Relaxed structures from a DFT study of interstitial F at the ⟨100⟩ edge dislocation in W (Im-3m)

They can include metastable forms and reference structures, such as a clean host or a free molecule. Learned potentials proposed many of the starting structures, and made any amorphous part.

The defect in the dipole's cell (FW588), relaxed in PBEsol with the first 376 atoms held:
589
Lattice="33.445 0 0 0.0809 31.2054 2.2307 0 0 8.9226" pbc="T T T"
W 2.45 0.112 2.232
W 5.795 0.27 2.232
W 12.425 0.322 2.232
W 9.115 0.389 2.233
W 30.802 2.045 2.232
W 0.664 2.185 2.232
W 3.999 2.333 2.232
W 14.274 2.309 2.232
W 7.396 2.539 2.232
W 10.779 2.627 2.232
W 19.402 4.161 2.232
W 29.096 4.163 2.231
W 16.137 4.323 2.232
W 32.348 4.284 2.231
W 2.171 4.414 2.232
W 12.809 4.541 2.233
W 5.481 4.56 2.232
W 8.957 4.834 2.232
W 21.084 6.326 2.231
W 24.266 6.288 2.231
W 27.449 6.329 2.231
W 17.896 6.437 2.232
W 30.641 6.422 2.231
W 0.392 6.541 2.232
W 14.69 6.59 2.232
W 3.595 6.667 2.232
W 11.393 6.681 2.233
W 6.807 6.814 2.232
W 22.718 8.534 2.231
W 25.854 8.534 2.232
W 19.59 8.608 2.232
W 28.993 8.598 2.231
W 16.487 8.743 2.232
W 32.126 8.707 2.232
W 1.792 8.837 2.232
W 13.454 8.913 2.232
W 4.85 8.987 2.232
W 7.802 9.185 2.233
W 10.563 9.183 2.232
W 21.205 10.814 2.231
W 24.3 10.77 2.231
W 27.401 10.803 2.231
W 18.135 10.932 2.232
W 30.495 10.9 2.231
W 0.12 11.032 2.232
W 15.109 11.109 2.232
W 3.159 11.185 2.232
W 12.132 11.34 2.232
W 6.156 11.366 2.233
W 9.147 11.52 2.232
W 22.769 13.034 2.231
W 25.846 13.027 2.231
W 19.71 13.134 2.232
W 28.918 13.105 2.231
W 31.969 13.237 2.232
W 16.683 13.304 2.232
W 1.557 13.392 2.232
W 13.679 13.516 2.232
W 4.576 13.559 2.232
W 7.603 13.698 2.233
W 10.657 13.694 2.232
W 30.408 15.446 2.232
W 33.437 15.603 2.232
W 15.21 15.702 2.232
W 3.022 15.76 2.233
W 6.063 15.893 2.233
W 9.124 15.944 2.233
W 12.184 15.875 2.233
W 1.46 17.969 2.232
W 4.512 18.101 2.233
W 13.72 18.072 2.232
W 7.584 18.179 2.233
W 10.661 18.172 2.233
W 2.935 20.306 2.233
W 6.028 20.403 2.233
W 9.13 20.437 2.233
W 12.224 20.392 2.233
W 1.303 22.499 2.233
W 4.436 22.608 2.233
W 7.576 22.673 2.232
W 10.712 22.672 2.233
W 2.789 24.784 2.233
W 5.981 24.877 2.233
W 9.164 24.918 2.233
W 12.345 24.88 2.233
W 1.082 26.922 2.233
W 4.334 27.044 2.233
W 7.571 27.131 2.233
W 10.794 27.138 2.233
W 2.628 29.161 2.232
W 5.926 29.295 2.233
W 12.462 29.318 2.232
W 9.198 29.371 2.233
W 0.782 0.036 4.463
W 4.119 0.189 4.463
W 14.101 0.205 4.463
W 7.46 0.346 4.463
W 10.766 0.388 4.463
W 32.454 2.115 4.462
W 15.971 2.182 4.463
W 2.324 2.257 4.463
W 5.684 2.424 4.463
W 12.457 2.529 4.462
W 9.075 2.605 4.463
W 27.475 4.113 4.462
W 17.77 4.238 4.462
W 30.719 4.221 4.462
W 0.532 4.348 4.462
W 14.488 4.428 4.463
W 3.808 4.481 4.462
W 7.179 4.674 4.463
W 10.594 4.912 4.462
W 22.674 6.297 4.462
W 25.855 6.3 4.462
W 19.489 6.374 4.462
W 29.042 6.37 4.462
W 16.29 6.512 4.463
W 32.237 6.48 4.462
W 1.988 6.603 4.462
W 5.187 6.731 4.463
W 13.061 6.655 4.463
W 8.479 6.904 4.462
W 24.284 8.525 4.462
W 21.151 8.563 4.462
W 27.423 8.559 4.462
W 30.56 8.65 4.462
W 18.032 8.67 4.462
W 0.24 8.77 4.463
W 14.951 8.826 4.463
W 3.329 8.908 4.463
W 11.968 9.009 4.462
W 6.335 9.067 4.464
W 9.197 9.36 4.463
W 22.75 10.782 4.462
W 25.85 10.777 4.462
W 28.95 10.845 4.462
W 19.666 10.865 4.462
W 16.614 11.014 4.463
W 32.033 10.962 4.462
W 1.644 11.107 4.463
W 13.614 11.212 4.463
W 4.661 11.273 4.463
W 7.637 11.475 4.463
W 10.658 11.481 4.463
W 24.307 13.019 4.462
W 21.236 13.073 4.462
W 27.384 13.057 4.462
W 18.192 13.211 4.462
W 30.446 13.166 4.462
W 0.043 13.313 4.463
W 15.179 13.408 4.463
W 3.068 13.475 4.463
W 6.085 13.639 4.463
W 12.176 13.619 4.463
W 9.13 13.722 4.463
W 31.923 15.524 4.463
W 16.715 15.603 4.463
W 1.507 15.683 4.463
W 4.54 15.831 4.463
W 13.7 15.797 4.463
W 7.59 15.933 4.464
W 10.656 15.926 4.463
W 33.387 17.894 4.463
W 2.984 18.04 4.463
W 12.194 18.133 4.463
W 6.046 18.15 4.464
W 9.123 18.187 4.464
W 1.396 20.244 4.463
W 4.48 20.361 4.463
W 7.579 20.429 4.463
W 10.68 20.424 4.464
W 2.869 22.557 4.463
W 6.007 22.647 4.463
W 12.279 22.643 4.463
W 9.146 22.681 4.463
W 1.193 24.726 4.463
W 4.387 24.836 4.464
W 7.574 24.906 4.463
W 10.756 24.91 4.463
W 2.711 26.986 4.463
W 5.955 27.093 4.463
W 9.185 27.148 4.463
W 12.408 27.104 4.463
W 0.975 29.091 4.463
W 4.28 29.231 4.463
W 7.566 29.345 4.463
W 10.829 29.363 4.463
W 32.647 31.17 4.463
W 2.45 0.112 6.693
W 5.795 0.27 6.694
W 12.425 0.322 6.694
W 9.115 0.389 6.694
W 30.802 2.045 6.693
W 0.664 2.185 6.693
W 3.999 2.333 6.693
W 14.274 2.309 6.694
W 7.396 2.539 6.694
W 10.779 2.627 6.694
W 19.402 4.161 6.693
W 29.096 4.163 6.693
W 16.137 4.323 6.693
W 32.348 4.284 6.693
W 2.171 4.414 6.693
W 12.809 4.541 6.694
W 5.481 4.56 6.694
W 8.957 4.834 6.694
W 21.084 6.326 6.693
W 24.266 6.288 6.693
W 27.449 6.329 6.693
W 17.896 6.437 6.693
W 30.641 6.422 6.693
W 0.392 6.541 6.693
W 14.69 6.59 6.693
W 3.595 6.667 6.693
W 11.393 6.681 6.694
W 6.807 6.814 6.693
W 22.718 8.534 6.693
W 25.854 8.534 6.693
W 19.59 8.608 6.693
W 28.993 8.598 6.693
W 16.487 8.743 6.693
W 32.126 8.707 6.693
W 1.792 8.837 6.693
W 13.454 8.913 6.693
W 4.85 8.987 6.694
W 7.802 9.185 6.694
W 10.563 9.183 6.694
W 21.205 10.814 6.693
W 24.3 10.77 6.692
W 27.401 10.803 6.693
W 18.135 10.932 6.693
W 30.495 10.9 6.693
W 0.12 11.032 6.693
W 15.109 11.109 6.693
W 3.159 11.185 6.693
W 12.132 11.34 6.693
W 6.156 11.366 6.694
W 9.147 11.52 6.694
W 22.769 13.034 6.693
W 25.846 13.027 6.693
W 19.71 13.134 6.693
W 28.918 13.105 6.693
W 31.969 13.237 6.693
W 16.683 13.304 6.693
W 1.557 13.392 6.693
W 13.679 13.516 6.694
W 4.576 13.559 6.694
W 7.603 13.698 6.694
W 10.657 13.694 6.694
W 30.408 15.446 6.693
W 33.437 15.603 6.694
W 15.21 15.702 6.693
W 3.022 15.76 6.694
W 6.063 15.893 6.694
W 9.124 15.944 6.694
W 12.184 15.875 6.694
W 1.46 17.969 6.694
W 4.512 18.101 6.694
W 13.72 18.072 6.694
W 7.584 18.179 6.694
W 10.661 18.172 6.694
W 2.935 20.306 6.694
W 6.028 20.403 6.694
W 9.13 20.437 6.694
W 12.224 20.392 6.694
W 1.303 22.499 6.694
W 4.436 22.608 6.694
W 7.576 22.673 6.694
W 10.712 22.672 6.694
W 2.789 24.784 6.694
W 5.981 24.877 6.694
W 9.164 24.918 6.694
W 12.345 24.88 6.694
W 1.082 26.922 6.694
W 4.334 27.044 6.694
W 7.571 27.131 6.694
W 10.794 27.138 6.694
W 2.628 29.161 6.694
W 5.926 29.295 6.694
W 12.462 29.318 6.694
W 9.198 29.371 6.694
W 0.782 0.036 8.924
W 4.119 0.189 8.924
W 14.101 0.205 8.925
W 7.46 0.346 8.925
W 10.766 0.388 8.925
W 32.454 2.115 8.924
W 15.971 2.182 8.924
W 2.324 2.257 8.924
W 5.684 2.424 8.925
W 12.457 2.529 8.924
W 9.075 2.605 8.925
W 27.475 4.113 8.924
W 17.77 4.238 8.924
W 30.719 4.221 8.924
W 0.532 4.348 8.924
W 14.488 4.428 8.925
W 3.808 4.481 8.924
W 7.179 4.674 8.924
W 10.594 4.912 8.924
W 22.674 6.297 8.924
W 25.855 6.3 8.924
W 19.489 6.374 8.924
W 29.042 6.37 8.923
W 16.29 6.512 8.924
W 32.237 6.48 8.924
W 1.988 6.603 8.924
W 5.187 6.731 8.925
W 13.061 6.655 8.925
W 8.479 6.904 8.924
W 24.284 8.525 8.924
W 21.151 8.563 8.924
W 27.423 8.559 8.924
W 30.56 8.65 8.924
W 18.032 8.67 8.924
W 0.24 8.77 8.924
W 14.951 8.826 8.924
W 3.329 8.908 8.924
W 11.968 9.009 8.924
W 6.335 9.067 8.925
W 9.196 9.36 8.925
W 22.75 10.782 8.924
W 25.85 10.777 8.924
W 28.95 10.845 8.924
W 19.666 10.865 8.924
W 16.614 11.014 8.925
W 32.033 10.962 8.924
W 1.644 11.107 8.925
W 13.614 11.212 8.924
W 4.661 11.273 8.925
W 7.637 11.475 8.925
W 10.658 11.481 8.925
W 24.307 13.019 8.924
W 21.236 13.073 8.924
W 27.384 13.057 8.924
W 18.192 13.211 8.924
W 30.446 13.166 8.924
W 0.043 13.313 8.925
W 15.179 13.408 8.924
W 3.068 13.475 8.924
W 6.085 13.639 8.925
W 12.176 13.619 8.925
W 9.13 13.722 8.925
W 31.923 15.524 8.924
W 16.715 15.603 8.924
W 1.507 15.683 8.924
W 4.54 15.831 8.924
W 13.7 15.797 8.924
W 7.59 15.933 8.924
W 10.656 15.926 8.924
W 33.387 17.894 8.923
W 2.984 18.04 8.924
W 12.194 18.133 8.924
W 6.046 18.15 8.924
W 9.123 18.187 8.924
W 1.396 20.244 8.924
W 4.48 20.361 8.924
W 7.579 20.429 8.924
W 10.68 20.424 8.924
W 2.869 22.557 8.924
W 6.007 22.647 8.924
W 12.279 22.643 8.924
W 9.146 22.681 8.924
W 1.193 24.726 8.924
W 4.387 24.836 8.924
W 7.574 24.906 8.924
W 10.756 24.91 8.924
W 2.711 26.986 8.924
W 5.955 27.093 8.924
W 9.185 27.148 8.924
W 12.408 27.104 8.924
W 0.975 29.091 8.924
W 4.28 29.231 8.924
W 7.566 29.345 8.924
W 10.829 29.363 8.924
W 32.647 31.17 8.924
W 15.818 0.066 2.233
W 24.234 1.835 2.231
W 20.968 1.898 2.231
W 27.503 1.911 2.233
W 17.655 2.072 2.232
W 22.638 4.07 2.231
W 25.86 4.075 2.231
W 21.247 15.328 2.232
W 24.307 15.263 2.231
W 27.367 15.314 2.231
W 18.22 15.5 2.232
W 22.774 17.511 2.232
W 25.828 17.511 2.231
W 28.853 17.648 2.232
W 19.747 17.68 2.233
W 31.873 17.813 2.231
W 16.745 17.897 2.233
W 24.287 19.689 2.232
W 21.288 19.846 2.232
W 27.276 19.844 2.229
W 30.274 20.017 2.23
W 18.311 20.084 2.234
W 33.312 20.172 2.231
W 15.288 20.27 2.233
W 22.842 21.967 2.24
W 25.624 22.04 2.234
W 28.589 22.214 2.228
W 19.948 22.274 2.241
W 31.646 22.366 2.23
W 16.924 22.455 2.235
W 13.832 22.597 2.233
W 26.691 24.382 2.234
W 29.861 24.535 2.23
W 18.69 24.603 2.24
W 33.045 24.664 2.232
W 15.52 24.77 2.234
W 20.591 26.642 2.249
W 27.992 26.649 2.229
W 31.272 26.794 2.231
W 17.288 26.882 2.234
W 14.025 27.047 2.232
W 22.647 28.579 2.237
W 26.051 28.672 2.229
W 19.157 28.903 2.234
W 29.444 28.88 2.231
W 32.769 29.024 2.232
W 15.771 29.14 2.233
W 24.311 30.811 2.226
W 20.996 30.903 2.234
W 27.643 30.942 2.231
W 17.603 31.148 2.233
W 30.983 31.098 2.232
W 21.816 24.362 2.295
W 24.66 26.43 2.296
W 22.604 1.849 4.462
W 25.865 1.857 4.463
W 19.317 1.977 4.46
W 29.148 1.975 4.462
W 21.023 4.106 4.463
W 24.248 4.06 4.462
W 22.775 15.28 4.462
W 25.84 15.274 4.462
W 19.73 15.406 4.463
W 28.889 15.375 4.462
W 24.301 17.486 4.463
W 21.255 17.582 4.462
W 27.343 17.569 4.461
W 30.362 17.73 4.462
W 18.249 17.791 4.465
W 15.236 17.992 4.463
W 22.775 19.724 4.467
W 25.792 19.74 4.459
W 28.771 19.931 4.46
W 19.808 19.977 4.465
W 31.788 20.096 4.461
W 16.807 20.184 4.465
W 13.76 20.339 4.463
W 24.231 21.874 4.463
W 27.106 22.137 4.456
W 21.441 22.16 4.478
W 30.112 22.293 4.458
W 18.456 22.364 4.469
W 33.194 22.434 4.462
W 15.387 22.533 4.465
W 24.957 24.334 4.483
W 20.321 24.517 4.486
W 28.27 24.472 4.454
W 31.455 24.601 4.46
W 17.121 24.689 4.468
W 13.935 24.834 4.464
W 22.695 26.377 4.455
W 26.276 26.541 4.466
W 29.638 26.729 4.46
W 18.938 26.779 4.465
W 32.904 26.859 4.462
W 15.656 26.971 4.465
W 24.326 28.604 4.475
W 20.941 28.709 4.46
W 27.755 28.786 4.464
W 17.455 29.03 4.463
W 31.11 28.954 4.461
W 14.11 29.239 4.464
W 22.66 30.837 4.455
W 25.967 30.855 4.462
W 19.321 31.014 4.462
W 29.312 31.021 4.462
W 15.818 0.065 6.694
W 24.236 1.837 6.694
W 20.969 1.899 6.693
W 27.503 1.909 6.691
W 17.654 2.074 6.693
W 22.638 4.07 6.692
W 25.86 4.074 6.693
W 21.247 15.33 6.693
W 24.307 15.263 6.693
W 27.367 15.314 6.692
W 18.22 15.5 6.694
W 22.775 17.511 6.693
W 25.827 17.513 6.693
W 28.853 17.647 6.691
W 19.75 17.684 6.694
W 31.873 17.813 6.693
W 16.745 17.897 6.694
W 24.285 19.693 6.692
W 27.276 19.841 6.691
W 21.294 19.853 6.697
W 30.274 20.017 6.691
W 18.313 20.086 6.695
W 33.312 20.172 6.692
W 15.289 20.27 6.694
W 22.863 22.011 6.696
W 25.641 22.024 6.683
W 28.596 22.213 6.686
W 19.959 22.275 6.698
W 31.646 22.365 6.691
W 16.927 22.456 6.697
W 13.833 22.596 6.694
W 26.672 24.391 6.658
W 22.011 24.469 6.664
W 29.859 24.533 6.686
W 18.715 24.608 6.696
W 33.045 24.665 6.692
W 15.524 24.77 6.695
W 24.359 26.352 6.707
W 20.63 26.653 6.681
W 27.992 26.651 6.686
W 31.272 26.794 6.689
W 17.292 26.885 6.694
W 14.026 27.047 6.694
W 22.631 28.628 6.673
W 26.013 28.644 6.693
W 19.16 28.903 6.689
W 29.447 28.88 6.691
W 32.769 29.024 6.692
W 15.773 29.14 6.695
W 24.311 30.817 6.699
W 20.995 30.908 6.691
W 27.628 30.928 6.692
W 17.604 31.148 6.693
W 30.982 31.099 6.693
W 25.181 24.238 8.836
W 22.284 26.503 8.846
W 22.602 1.85 8.922
W 25.863 1.858 8.923
W 19.316 1.977 8.925
W 29.149 1.977 8.924
W 21.023 4.106 8.923
W 24.248 4.06 8.924
W 22.775 15.28 8.924
W 25.84 15.273 8.923
W 19.73 15.406 8.924
W 28.89 15.375 8.923
W 24.301 17.487 8.923
W 21.255 17.581 8.925
W 27.344 17.569 8.923
W 30.362 17.731 8.923
W 18.249 17.791 8.923
W 15.236 17.992 8.924
W 22.774 19.723 8.924
W 25.793 19.742 8.925
W 28.773 19.931 8.922
W 19.807 19.979 8.926
W 31.789 20.097 8.923
W 16.807 20.184 8.925
W 13.759 20.339 8.925
W 24.237 21.864 8.927
W 27.11 22.139 8.916
W 21.45 22.167 8.924
W 30.115 22.293 8.921
W 18.459 22.364 8.927
W 33.196 22.434 8.923
W 15.387 22.534 8.926
W 20.291 24.499 8.917
W 28.3 24.463 8.915
W 31.46 24.602 8.921
W 17.119 24.692 8.925
W 13.934 24.834 8.924
W 26.352 26.538 8.904
W 29.645 26.725 8.92
W 18.943 26.777 8.925
W 32.905 26.86 8.924
W 15.657 26.971 8.924
W 24.303 28.55 8.919
W 20.888 28.752 8.925
W 27.765 28.791 8.92
W 17.459 29.029 8.925
W 31.112 28.954 8.923
W 14.11 29.239 8.924
W 22.66 30.831 8.927
W 25.965 30.847 8.922
W 19.303 31.029 8.924
W 29.314 31.022 8.923
F 23.493 25.014 9.993
